Relaxed structures: P63cm GdInO3(10-10) on F-43m TbNiSb(100)

1 cell of GdInO3(10-10) on 4 of TbNiSb(100), with [1-210] along [001]; the film is strained by +2.7% and −0.1% in the plane and −0.9% along its normal. The learned potential PET-MAD placed the film on the substrate, for up to three pairs of terminations. DFT then relaxed up to 6 Å on each side of the interface, with the rest of the substrate held and the rest of the film rigid, and the same atoms of each slab alone.

The interface (24 Gd, 24 In, 28 Ni, 72 O, 28 Sb and 28 Tb atoms), relaxed in r2SCAN+rVV10:
204
Lattice="4.466 4.466 0 -8.932 8.932 0 0 0 56" pbc="T T F"
Ni -2.232 4.469 6.754
Ni -6.698 8.935 6.754
Sb -2.236 2.243 7.887
Tb 0.083 4.469 7.934
Tb 4.379 4.469 7.934
Sb -6.702 6.709 7.887
Sb -2.235 6.692 7.885
Tb -4.383 8.935 7.934
Tb -0.087 8.935 7.934
Sb -6.701 11.158 7.885
Ni 0 2.236 9.503
Ni -4.466 6.702 9.503
Ni 0 6.702 9.503
Ni -4.466 11.168 9.503
Tb -2.235 2.24 11.064
Sb 0.006 4.465 11.067
Sb 4.456 4.467 11.067
Tb -6.701 6.706 11.064
Tb -2.233 6.692 11.064
Sb -4.46 8.931 11.067
Sb -0.01 8.933 11.067
Tb -6.699 11.158 11.064
Ni -2.233 4.466 12.63
Ni 2.233 4.466 12.63
Ni -6.699 8.932 12.63
Ni -2.233 8.932 12.63
Tb 0 0 14.21
Sb -2.233 2.233 14.21
Sb 2.233 2.233 14.21
Tb -4.466 4.466 14.21
Tb 0 4.466 14.21
Sb -6.699 6.699 14.21
Sb -2.233 6.699 14.21
Tb -4.466 8.932 14.21
Ni 0 2.233 15.789
Ni -4.466 6.699 15.789
Ni 0 6.699 15.789
Ni -4.466 11.165 15.789
Sb 0 0 17.367
Tb -2.233 2.233 17.367
Tb 2.233 2.233 17.367
Sb -4.466 4.466 17.367
Sb 0 4.466 17.367
Tb -6.699 6.699 17.367
Tb -2.233 6.699 17.367
Sb -4.466 8.932 17.367
Ni -2.233 4.466 18.946
Ni 2.233 4.466 18.946
Ni -6.699 8.932 18.946
Ni -2.233 8.932 18.946
Tb 0 0 20.525
Sb -2.233 2.233 20.525
Sb 2.233 2.233 20.525
Tb -4.466 4.466 20.525
Tb 0 4.466 20.525
Sb -6.699 6.699 20.525
Sb -2.233 6.699 20.525
Tb -4.466 8.932 20.525
Ni 0 2.233 22.104
Ni -4.466 6.699 22.104
Ni 0 6.699 22.104
Ni -4.466 11.165 22.104
Tb 2.224 2.237 23.614
Tb -2.223 2.254 23.65
Tb -2.243 6.69 23.643
Tb -2.222 11.149 23.588
Sb -4.469 8.941 23.716
Sb -4.471 13.384 23.742
Sb 0.002 4.492 23.752
Sb 0 8.91 23.787
Ni -6.703 8.904 25.227
Ni -2.224 4.486 25.332
Ni 2.228 4.48 25.271
Ni -2.246 8.924 25.264
Sb 2.105 2.215 26.618
Sb -6.594 6.666 26.588
Sb -2.126 2.236 26.725
Sb -2.417 6.741 26.686
Tb -4.506 9.125 27.015
Tb 0.014 4.663 27.087
Tb -4.449 13.128 27.156
Tb -0.01 8.807 27.615
Ni 0.112 2.11 28.139
Ni -4.722 6.9 28.247
O -4.36 12.377 29.23
O -4.519 9.44 29.334
O -3.091 4.534 29.354
O -0.266 4.952 29.374
In -2.67 10.649 29.371
O -1.381 8.762 29.482
In -1.541 3.095 29.558
Gd -1.989 6.558 29.715
Gd -6.298 11.19 29.706
O 0.379 2.022 30.034
O -3.712 6.716 31.112
O 2.466 3.963 31.154
In 0.814 5.274 31.207
In -5.081 8.312 31.157
O -2.484 2.588 31.338
Gd -4.297 4.397 31.333
O -6.859 7.079 31.273
Gd -8.637 8.98 31.29
O -0.744 6.743 31.535
O -6.464 9.871 31.478
O -0.021 1.498 33.101
Gd 2.119 2.578 33.141
In -1.405 3.099 33.102
O 0.36 4.308 33.062
O -2.806 4.739 33.074
O -4.118 8.762 33.054
O -1.304 9.174 33.08
In -2.93 10.55 33.078
O -4.533 11.959 33.069
Gd -2.381 7.03 33.16
O -0.768 6.789 34.75
O -6.611 9.883 34.751
O -2.41 2.591 34.893
Gd -4.255 4.454 34.896
In 0.812 5.331 34.894
O -6.865 7.067 34.897
In -5.141 8.31 34.895
Gd -8.719 8.922 34.894
O 2.393 3.906 35.043
O -3.682 6.757 35.046
O 0.162 1.673 36.555
O -1.45 8.989 36.556
In -1.42 3.098 36.702
O -0.178 4.825 36.704
Gd -2.022 6.687 36.704
O -4.633 9.301 36.705
In -2.907 10.543 36.707
Gd -6.486 11.155 36.704
O -3.002 4.556 36.849
O -4.378 12.116 36.848
Gd -0.104 0.31 38.512
O -1.883 2.07 38.512
O 2.213 3.718 38.513
Gd -4.571 4.776 38.514
In 0.814 5.332 38.512
O -6.337 6.548 38.515
O -3.505 6.942 38.515
O -0.596 6.968 38.514
In -5.14 8.31 38.514
O -6.785 9.702 38.514
O -3.001 4.556 40.178
O -4.378 12.116 40.179
In -1.421 3.098 40.321
O -0.177 4.824 40.321
Gd -2.022 6.687 40.323
O -4.632 9.3 40.324
In -2.908 10.543 40.322
Gd -6.486 11.155 40.322
O 0.16 1.673 40.471
O -1.449 8.99 40.474
O 2.395 3.906 41.983
O -3.683 6.756 41.983
O -2.411 2.592 42.131
Gd -4.255 4.454 42.132
In 0.813 5.331 42.13
O -6.866 7.068 42.132
In -5.14 8.31 42.135
Gd -8.719 8.922 42.132
O -0.769 6.789 42.276
O -6.611 9.883 42.275
O -0.02 1.485 43.94
Gd 2.129 2.543 43.94
In -1.419 3.099 43.94
O 0.35 4.303 43.939
O -2.829 4.735 43.941
Gd -2.338 7.009 43.941
O -4.104 8.781 43.942
O -1.272 9.175 43.942
In -2.907 10.543 43.942
O -4.552 11.935 43.941
O -0.75 6.803 45.568
O -6.602 9.88 45.568
Gd -4.246 4.439 45.679
In 0.832 5.355 45.712
In -5.157 8.298 45.715
Gd -8.701 8.911 45.674
O -2.393 2.618 45.758
O -6.888 7.06 45.758
O 2.379 3.904 45.862
O -3.701 6.754 45.865
O 0.176 1.682 47.298
O -1.484 8.954 47.304
O -0.21 4.91 47.499
O -4.709 9.341 47.501
In -1.379 3.183 47.553
Gd -2.032 6.69 47.574
In -2.984 10.511 47.555
Gd -6.49 11.163 47.572
O -3.016 4.609 47.655
O -4.41 12.146 47.651
Gd -0.181 0.422 49.054
O 2.192 3.911 49.147
Gd -4.689 4.846 49.059
O -3.711 6.938 49.15
In 0.993 5.58 49.154
In -5.38 8.14 49.155
O -1.661 2.164 49.324
O -0.391 7.084 49.297
O -6.885 9.523 49.292
O -1.966 10.797 49.328

The strained slab of P63cm GdInO3(10-10) alone (24 Gd, 24 In and 72 O atoms), relaxed in r2SCAN+rVV10:
120
Lattice="4.466 4.466 0 -8.932 8.932 0 0 0 33.6" pbc="T T F"
O -2.84 4.523 6.795
O -4.323 11.973 6.796
O -0.129 5.052 6.876
O -4.854 9.262 6.876
In -1.216 3.265 7.015
In -3.066 10.349 7.016
O 0.245 1.852 7.067
Gd -1.915 6.592 7.069
O -1.653 8.888 7.067
Gd -6.392 11.048 7.071
O 2.42 3.839 8.507
O -3.639 6.713 8.504
Gd -4.245 4.451 8.617
In 0.902 5.346 8.636
In -5.147 8.23 8.635
Gd -8.717 8.912 8.618
O -2.35 2.575 8.707
O -6.842 7.016 8.709
O -0.723 6.81 8.89
O -6.61 9.857 8.892
O -0.048 1.494 10.497
Gd 2.098 2.558 10.519
In -1.4 3.121 10.501
O 0.377 4.329 10.456
O -2.804 4.737 10.465
Gd -2.356 7.036 10.517
O -4.135 8.755 10.457
O -1.293 9.182 10.499
In -2.923 10.53 10.502
O -4.537 11.935 10.467
O -0.765 6.788 12.143
O -6.607 9.882 12.145
O -2.407 2.591 12.286
Gd -4.252 4.454 12.289
In 0.816 5.331 12.287
O -6.862 7.067 12.29
In -5.138 8.31 12.288
Gd -8.716 8.922 12.287
O 2.397 3.906 12.436
O -3.678 6.757 12.44
O 0.165 1.673 13.948
O -1.446 8.989 13.949
In -1.417 3.098 14.095
O -0.175 4.825 14.097
Gd -2.019 6.687 14.098
O -4.629 9.3 14.098
In -2.904 10.543 14.1
Gd -6.483 11.155 14.097
O -2.999 4.555 14.242
O -4.374 12.116 14.241
Gd -0.101 0.31 15.905
O -1.88 2.07 15.905
O 2.216 3.718 15.906
Gd -4.568 4.776 15.907
In 0.818 5.332 15.905
O -6.334 6.548 15.908
O -3.501 6.942 15.908
O -0.593 6.967 15.907
In -5.136 8.31 15.908
O -6.781 9.702 15.907
O -2.998 4.555 17.571
O -4.374 12.115 17.572
In -1.417 3.098 17.715
O -0.174 4.824 17.714
Gd -2.019 6.687 17.716
O -4.629 9.3 17.717
In -2.905 10.543 17.715
Gd -6.483 11.155 17.715
O 0.164 1.673 17.864
O -1.445 8.99 17.867
O 2.398 3.906 19.376
O -3.679 6.756 19.376
O -2.408 2.592 19.525
Gd -4.252 4.454 19.525
In 0.816 5.331 19.523
O -6.862 7.067 19.525
In -5.137 8.31 19.528
Gd -8.716 8.922 19.525
O -0.766 6.788 19.67
O -6.607 9.883 19.669
O -0.017 1.485 21.334
Gd 2.132 2.543 21.333
In -1.415 3.099 21.333
O 0.353 4.303 21.332
O -2.826 4.734 21.335
Gd -2.334 7.009 21.334
O -4.101 8.781 21.335
O -1.268 9.175 21.336
In -2.903 10.543 21.335
O -4.548 11.935 21.335
O -0.746 6.803 22.961
O -6.599 9.879 22.961
Gd -4.243 4.439 23.072
In 0.835 5.354 23.105
In -5.153 8.298 23.108
Gd -8.698 8.91 23.067
O -2.389 2.618 23.152
O -6.884 7.059 23.151
O 2.382 3.904 23.255
O -3.698 6.754 23.259
O 0.18 1.682 24.691
O -1.481 8.954 24.697
In -1.375 3.183 24.946
O -0.206 4.909 24.892
O -4.705 9.341 24.894
In -2.98 10.511 24.948
O -3.012 4.609 25.048
Gd -2.028 6.69 24.967
Gd -6.487 11.163 24.965
O -4.406 12.146 25.044
Gd -0.177 0.422 26.447
O 2.195 3.911 26.54
Gd -4.686 4.846 26.452
In 0.996 5.58 26.547
O -3.708 6.938 26.543
In -5.376 8.14 26.548
O -1.658 2.164 26.718
O -0.388 7.084 26.69
O -6.881 9.523 26.685
O -1.963 10.796 26.721

The interface (24 Gd, 24 In, 28 Ni, 72 O, 28 Sb and 28 Tb atoms), relaxed in r2SCAN+rVV10:
204
Lattice="4.466 4.466 0 -8.932 8.932 0 0 0 56" pbc="T T F"
Ni -2.232 4.469 6.736
Ni -6.698 8.935 6.736
Sb -2.236 2.243 7.869
Tb 0.083 4.469 7.917
Tb 4.379 4.469 7.916
Sb -6.702 6.709 7.869
Sb -2.235 6.692 7.867
Tb -4.383 8.935 7.917
Tb -0.087 8.935 7.916
Sb -6.701 11.158 7.867
Ni 0 2.236 9.485
Ni -4.466 6.702 9.485
Ni 0 6.702 9.485
Ni -4.466 11.168 9.485
Tb -2.235 2.24 11.046
Sb 0.006 4.465 11.049
Sb 4.456 4.467 11.05
Tb -6.701 6.706 11.046
Tb -2.233 6.692 11.046
Sb -4.46 8.931 11.049
Sb -0.01 8.933 11.05
Tb -6.699 11.158 11.046
Ni -2.233 4.466 12.613
Ni 2.233 4.466 12.613
Ni -6.699 8.932 12.613
Ni -2.233 8.932 12.613
Tb 0 0 14.192
Sb -2.233 2.233 14.192
Sb 2.233 2.233 14.192
Tb -4.466 4.466 14.192
Tb 0 4.466 14.192
Sb -6.699 6.699 14.192
Sb -2.233 6.699 14.192
Tb -4.466 8.932 14.192
Ni 0 2.233 15.771
Ni -4.466 6.699 15.771
Ni 0 6.699 15.771
Ni -4.466 11.165 15.771
Sb 0 0 17.35
Tb -2.233 2.233 17.35
Tb 2.233 2.233 17.35
Sb -4.466 4.466 17.35
Sb 0 4.466 17.35
Tb -6.699 6.699 17.35
Tb -2.233 6.699 17.35
Sb -4.466 8.932 17.35
Ni -2.233 4.466 18.929
Ni 2.233 4.466 18.929
Ni -6.699 8.932 18.929
Ni -2.233 8.932 18.929
Tb 0 0 20.508
Sb -2.233 2.233 20.508
Sb 2.233 2.233 20.508
Tb -4.466 4.466 20.508
Tb 0 4.466 20.508
Sb -6.699 6.699 20.508
Sb -2.233 6.699 20.508
Tb -4.466 8.932 20.508
Ni 0 2.233 22.087
Ni -4.466 6.699 22.087
Ni 0 6.699 22.087
Ni -4.466 11.165 22.087
Tb 2.229 2.246 23.611
Tb -2.221 2.26 23.601
Tb -6.696 6.695 23.596
Tb -2.24 6.699 23.623
Sb 0.008 4.498 23.724
Sb -4.47 8.939 23.68
Sb 4.464 4.466 23.763
Sb -0.001 8.92 23.754
Ni -2.233 8.92 25.246
Ni -2.244 4.503 25.277
Ni 2.255 4.512 25.26
Ni -6.713 8.911 25.254
Sb -2.146 2.287 26.632
Sb 2.134 2.285 26.619
Sb -6.563 6.636 26.622
Sb -2.425 6.712 26.68
Tb -4.488 9.112 26.878
Tb 0.008 4.688 27.025
Tb -0.031 8.803 27.632
Tb -4.343 13.018 27.557
Ni -0.021 2.197 27.951
Ni -4.76 7.064 28.319
O 0.546 0.979 29.305
O -4.515 8.971 29.287
O -0.256 4.721 29.35
O -1.43 8.576 29.39
In -2.691 10.388 29.384
In -1.72 2.926 29.494
O -3.177 4.416 29.488
O -4.354 11.793 29.498
Gd -1.925 6.386 29.711
Gd -6.316 10.654 29.691
O 2.252 3.325 31.221
In 0.86 4.953 31.184
O 2.636 6.178 31.25
In -5.03 7.956 31.219
Gd 4.411 4.424 31.273
O -3.43 6.607 31.345
O -1.824 10.673 31.329
O -0.455 6.666 31.369
Gd -0.121 8.956 31.351
O -6.662 9.278 31.38
O -2.9 4.204 32.906
O -4.307 11.75 32.913
In -1.339 2.733 33.082
O -0.069 4.452 33.057
O -4.556 8.925 33.084
In -2.855 10.18 33.111
O 0.22 1.301 33.217
Gd -1.916 6.31 33.164
Gd -6.407 10.781 33.156
O -1.408 8.631 33.281
O 2.481 3.539 34.752
O -3.596 6.389 34.752
In 0.899 4.965 34.899
O 2.141 6.692 34.9
In -5.054 7.943 34.903
Gd 0.298 8.553 34.901
O -2.313 11.167 34.901
Gd -4.167 13.021 34.9
O -0.683 6.422 35.045
O -6.524 9.516 35.044
O 0.067 1.119 36.709
In -1.332 2.733 36.708
O 0.437 3.937 36.708
O -2.743 4.368 36.71
Gd -2.251 6.643 36.71
O -4.017 8.415 36.711
O -1.185 8.808 36.711
In -2.82 10.177 36.711
Gd -6.717 11.109 36.709
O -4.465 11.568 36.71
O -0.682 6.422 38.374
O -6.524 9.516 38.375
In 0.899 4.965 38.518
O 2.142 6.69 38.517
In -5.054 7.944 38.518
Gd 0.297 8.554 38.519
O -2.313 11.167 38.52
Gd -4.167 13.022 38.518
O 2.48 3.539 38.667
O -3.595 6.391 38.67
O 0.248 1.306 40.179
O -1.363 8.622 40.179
In -1.334 2.732 40.326
O -0.092 4.459 40.328
Gd -1.935 6.321 40.328
O -4.546 8.934 40.328
In -2.821 10.176 40.331
Gd -6.4 10.788 40.328
O -2.916 4.189 40.473
O -4.291 11.749 40.472
O 2.3 3.352 42.137
In 0.901 4.966 42.136
O 2.67 6.17 42.135
O -3.418 6.575 42.139
O -0.509 6.601 42.138
In -5.053 7.944 42.138
Gd -0.018 8.876 42.137
O -6.698 9.335 42.138
O -1.784 10.648 42.138
Gd -4.484 13.342 42.136
O -2.915 4.189 43.802
O -4.291 11.749 43.803
In -1.334 2.732 43.945
O -0.091 4.457 43.945
Gd -1.936 6.321 43.947
O -4.546 8.934 43.948
In -2.821 10.177 43.946
Gd -6.4 10.789 43.945
O 0.247 1.306 44.094
O -1.362 8.623 44.097
O 2.461 3.527 45.565
O -3.605 6.388 45.565
In 0.921 4.975 45.717
In -5.061 7.922 45.72
Gd 0.289 8.564 45.677
Gd -4.178 13.031 45.673
O 2.193 6.674 45.764
O -2.296 11.124 45.761
O -0.653 6.44 45.868
O -6.522 9.5 45.87
O -2.712 4.419 47.422
O -4.501 11.565 47.418
O 0.1 1.1 47.548
O 0.467 3.935 47.509
O -4.017 8.381 47.507
In -1.271 2.768 47.564
Gd -2.247 6.642 47.578
O -1.183 8.751 47.553
In -2.853 10.12 47.563
Gd -6.723 11.1 47.573
Gd -4.045 4.054 49.085
O -0.561 6.424 49.139
O -6.507 9.409 49.134
Gd -4.136 12.896 49.082
In 1.087 5.19 49.162
In -5.274 7.762 49.16
O -2.301 2.515 49.338
O 2.586 3.808 49.346
O -3.887 6.267 49.347
O -2.598 11.15 49.337

The strained slab of P63cm GdInO3(10-10) alone (24 Gd, 24 In and 72 O atoms), relaxed in r2SCAN+rVV10:
120
Lattice="4.466 4.466 0 -8.932 8.932 0 0 0 33.6" pbc="T T F"
O 0.318 1.571 6.821
O -1.638 8.549 6.819
O -0.075 4.728 6.855
O -4.795 8.941 6.859
In -1.174 2.955 7.008
O -2.811 4.196 7.023
Gd -1.816 6.305 7.048
In -3.021 10.04 7.008
O -4.262 11.678 7.023
Gd -6.371 10.682 7.05
O 2.316 3.338 8.627
In 0.953 5.008 8.626
O -3.405 6.55 8.625
In -5.076 7.913 8.63
Gd -0.028 8.901 8.598
Gd -4.501 13.36 8.599
O 2.688 6.187 8.686
O -0.476 6.657 8.739
O -6.723 9.344 8.744
O -1.789 10.643 8.687
O -2.885 4.202 10.32
O -4.268 11.748 10.319
O -0.045 4.473 10.445
In -1.314 2.754 10.484
Gd -1.933 6.329 10.508
O -4.546 8.91 10.451
In -2.824 10.174 10.483
Gd -6.395 10.8 10.512
O 0.228 1.321 10.633
O -1.385 8.638 10.632
O 2.485 3.551 12.127
O -3.592 6.401 12.128
In 0.903 4.976 12.274
O 2.145 6.703 12.276
In -5.05 7.955 12.279
Gd 0.301 8.565 12.276
O -2.309 11.178 12.277
Gd -4.163 13.033 12.276
O -0.679 6.433 12.421
O -6.52 9.528 12.42
O 0.07 1.13 14.085
In -1.329 2.744 14.084
O 0.44 3.948 14.084
O -2.739 4.379 14.086
Gd -2.248 6.654 14.086
O -4.014 8.426 14.087
O -1.181 8.819 14.087
In -2.817 10.188 14.086
Gd -6.713 11.12 14.084
O -4.461 11.58 14.086
O -0.678 6.433 15.75
O -6.521 9.527 15.751
In 0.903 4.976 15.893
O 2.146 6.702 15.893
In -5.051 7.955 15.894
Gd 0.301 8.565 15.895
O -2.309 11.178 15.896
Gd -4.163 13.033 15.894
O 2.484 3.551 16.043
O -3.591 6.402 16.046
O 0.252 1.318 17.555
O -1.359 8.634 17.555
In -1.33 2.743 17.702
O -0.088 4.47 17.703
Gd -1.932 6.332 17.704
O -4.542 8.945 17.704
In -2.817 10.188 17.706
Gd -6.396 10.8 17.703
O -2.912 4.2 17.848
O -4.287 11.761 17.847
O 2.303 3.363 19.512
In 0.905 4.977 19.512
O 2.673 6.181 19.511
O -3.414 6.587 19.514
O -0.506 6.612 19.513
In -5.05 7.955 19.514
Gd -0.015 8.887 19.513
O -6.694 9.347 19.513
O -1.781 10.659 19.514
Gd -4.48 13.353 19.512
O -2.911 4.2 21.177
O -4.287 11.76 21.178
In -1.33 2.743 21.321
O -0.087 4.469 21.32
Gd -1.932 6.332 21.323
O -4.542 8.945 21.323
In -2.818 10.188 21.321
Gd -6.396 10.8 21.321
O 0.251 1.318 21.47
O -1.358 8.635 21.473
O 2.465 3.538 22.94
O -3.602 6.4 22.941
Gd -4.175 13.042 23.049
In 0.925 4.986 23.093
O 2.197 6.686 23.139
In -5.057 7.934 23.095
Gd 0.292 8.575 23.053
O -2.293 11.135 23.136
O -0.649 6.452 23.244
O -6.518 9.512 23.245
O -2.708 4.43 24.798
O -4.497 11.576 24.793
O 0.103 1.111 24.923
In -1.267 2.779 24.94
O 0.471 3.946 24.884
O -4.014 8.393 24.883
O -1.18 8.762 24.928
In -2.849 10.131 24.939
Gd -6.719 11.111 24.949
Gd -2.244 6.654 24.954
Gd -4.041 4.065 26.461
In 1.091 5.202 26.537
O -0.557 6.436 26.515
In -5.27 7.773 26.536
O -6.503 9.421 26.51
Gd -4.132 12.908 26.457
O -2.298 2.527 26.713
O 2.59 3.819 26.721
O -3.883 6.278 26.723
O -2.595 11.161 26.712

The interface (24 Gd, 24 In, 28 Ni, 72 O, 28 Sb and 28 Tb atoms), relaxed in r2SCAN+rVV10:
204
Lattice="4.466 4.466 0 -8.932 8.932 0 0 0 56" pbc="T T F"
Ni -2.232 4.469 6.74
Ni -6.698 8.935 6.74
Sb -2.236 2.243 7.873
Tb 0.083 4.469 7.921
Tb 4.379 4.469 7.921
Sb -6.702 6.709 7.873
Sb -2.235 6.692 7.871
Tb -4.383 8.935 7.921
Tb -0.087 8.935 7.921
Sb -6.701 11.158 7.871
Ni 0 2.236 9.489
Ni -4.466 6.702 9.489
Ni 0 6.702 9.489
Ni -4.466 11.168 9.489
Tb -2.235 2.24 11.051
Sb 0.006 4.465 11.053
Sb 4.456 4.467 11.054
Tb -6.701 6.706 11.051
Tb -2.233 6.692 11.05
Sb -4.46 8.931 11.053
Sb -0.01 8.933 11.054
Tb -6.699 11.158 11.05
Ni -2.233 4.466 12.617
Ni 2.233 4.466 12.617
Ni -6.699 8.932 12.617
Ni -2.233 8.932 12.617
Tb 0 0 14.196
Sb -2.233 2.233 14.196
Sb 2.233 2.233 14.196
Tb -4.466 4.466 14.196
Tb 0 4.466 14.196
Sb -6.699 6.699 14.196
Sb -2.233 6.699 14.196
Tb -4.466 8.932 14.196
Ni 0 2.233 15.775
Ni -4.466 6.699 15.775
Ni 0 6.699 15.775
Ni -4.466 11.165 15.775
Sb 0 0 17.354
Tb -2.233 2.233 17.354
Tb 2.233 2.233 17.354
Sb -4.466 4.466 17.354
Sb 0 4.466 17.354
Tb -6.699 6.699 17.354
Tb -2.233 6.699 17.354
Sb -4.466 8.932 17.354
Ni -2.233 4.466 18.933
Ni 2.233 4.466 18.933
Ni -6.699 8.932 18.933
Ni -2.233 8.932 18.933
Tb 0 0 20.512
Sb -2.233 2.233 20.512
Sb 2.233 2.233 20.512
Tb -4.466 4.466 20.512
Tb 0 4.466 20.512
Sb -6.699 6.699 20.512
Sb -2.233 6.699 20.512
Tb -4.466 8.932 20.512
Ni 0 2.233 22.091
Ni -4.466 6.699 22.091
Ni 0 6.699 22.091
Ni -4.466 11.165 22.091
Tb -2.226 2.236 23.628
Tb 2.225 2.245 23.577
Tb -2.243 6.674 23.629
Tb -2.227 11.158 23.602
Sb -4.463 8.94 23.739
Sb -0.005 8.903 23.737
Sb -4.464 13.389 23.702
Sb -0.003 4.481 23.772
Ni -6.694 8.956 25.226
Ni -2.25 4.437 25.308
Ni 2.24 4.468 25.252
Ni -2.239 8.914 25.259
Sb 2.118 2.259 26.579
Sb -6.591 6.704 26.607
Sb -2.064 2.196 26.675
Sb -2.34 6.681 26.694
Tb -4.439 13.204 26.985
Tb -0.022 8.724 27.062
Tb -4.493 9.192 27.193
Tb -0.006 4.587 27.613
Ni -4.536 6.782 28.07
Ni 0.213 2.018 28.189
O -4.608 9.956 29.315
In -6.2 11.628 29.333
O -4.397 12.909 29.324
O 1.425 4.629 29.361
O 0.27 8.448 29.366
O -1.328 4.4 29.461
In -2.88 5.804 29.534
Gd 1.922 6.829 29.705
Gd -2.652 11.234 29.703
O -4.906 6.862 29.902
O -0.898 2.083 31.123
In 0.619 0.622 31.165
In -0.803 8.116 31.202
O -2.356 9.583 31.155
O 1.91 2.369 31.258
Gd 0.137 4.179 31.287
O -2.475 6.822 31.306
Gd -4.419 8.591 31.27
O 0.595 6.505 31.489
O -6.795 8.146 31.455
O -1.609 4.251 32.881
O -4.466 10.335 32.896
O 4.142 4.603 33.045
In -3.042 5.809 33.083
Gd 2.316 6.41 33.139
O -0.325 9.054 33.053
Gd -2.158 10.872 33.124
In -5.999 11.775 33.068
O 1.352 4.292 33.235
O -4.504 7.376 33.225
O -0.743 2.247 34.879
Gd -0.252 4.522 34.879
O -2.018 6.294 34.88
O 0.815 6.687 34.88
O -6.866 7.93 34.878
In -0.821 8.056 34.88
Gd -4.717 8.988 34.878
O -2.466 9.447 34.879
In -8.265 9.544 34.878
O -6.496 10.748 34.877
O 1.318 4.301 36.543
O -4.525 7.395 36.544
O 4.142 4.569 36.686
In -3.055 5.822 36.687
Gd 2.297 6.433 36.688
O -0.313 9.046 36.689
Gd -2.167 10.901 36.687
In -6.034 11.776 36.687
O -1.596 4.269 36.839
O -4.453 10.35 36.836
O 0.637 6.501 38.349
O -6.684 8.117 38.348
O 1.908 2.338 38.497
Gd 0.064 4.199 38.497
O -2.547 6.813 38.497
In -0.821 8.055 38.5
Gd -4.4 8.667 38.497
In -8.266 9.543 38.495
O -0.916 2.068 38.642
O -2.291 9.628 38.641
O -1.419 4.454 40.308
O 1.49 4.48 40.307
In -3.054 5.823 40.307
Gd 1.981 6.755 40.306
O -4.699 7.214 40.307
O 0.215 8.527 40.308
O -4.633 10.163 40.306
Gd -2.484 11.221 40.305
In -6.032 11.777 40.305
O -4.263 12.981 40.304
O -0.915 2.068 41.971
O -2.292 9.628 41.972
O 1.909 2.336 42.114
Gd 0.064 4.2 42.116
O -2.546 6.813 42.117
In -0.822 8.056 42.115
Gd -4.4 8.668 42.114
In -8.267 9.543 42.114
O 0.637 6.503 42.267
O -6.686 8.117 42.263
O -1.597 4.268 43.776
O -4.451 10.351 43.776
O 4.141 4.571 43.924
In -3.054 5.822 43.927
Gd 2.297 6.433 43.925
O -0.314 9.046 43.925
Gd -2.167 10.9 43.924
In -6.033 11.776 43.923
O 1.317 4.301 44.069
O -4.524 7.395 44.068
O -0.73 2.252 45.723
Gd -0.265 4.54 45.665
O -2.037 6.268 45.742
O 0.796 6.676 45.686
O -6.882 7.93 45.687
In -0.839 8.032 45.689
Gd -4.742 8.995 45.66
O -2.458 9.455 45.72
In -8.241 9.563 45.687
O -6.473 10.759 45.739
O 1.365 4.338 47.271
O -4.543 7.364 47.268
O 4.209 4.547 47.472
In -3.07 5.734 47.546
Gd 2.303 6.433 47.547
O -0.286 8.984 47.47
Gd -2.171 10.893 47.543
In -5.94 11.795 47.543
O -1.561 4.213 47.658
O -4.419 10.289 47.652
Gd 0.174 4.096 49.056
O 0.413 6.367 49.109
In -1.002 7.835 49.141
O -6.571 8.315 49.108
Gd -4.303 8.555 49.053
In -8.039 9.729 49.141
O -0.738 2.053 49.338
O 1.967 2.598 49.31
O -2.803 6.761 49.313
O -2.26 9.464 49.333
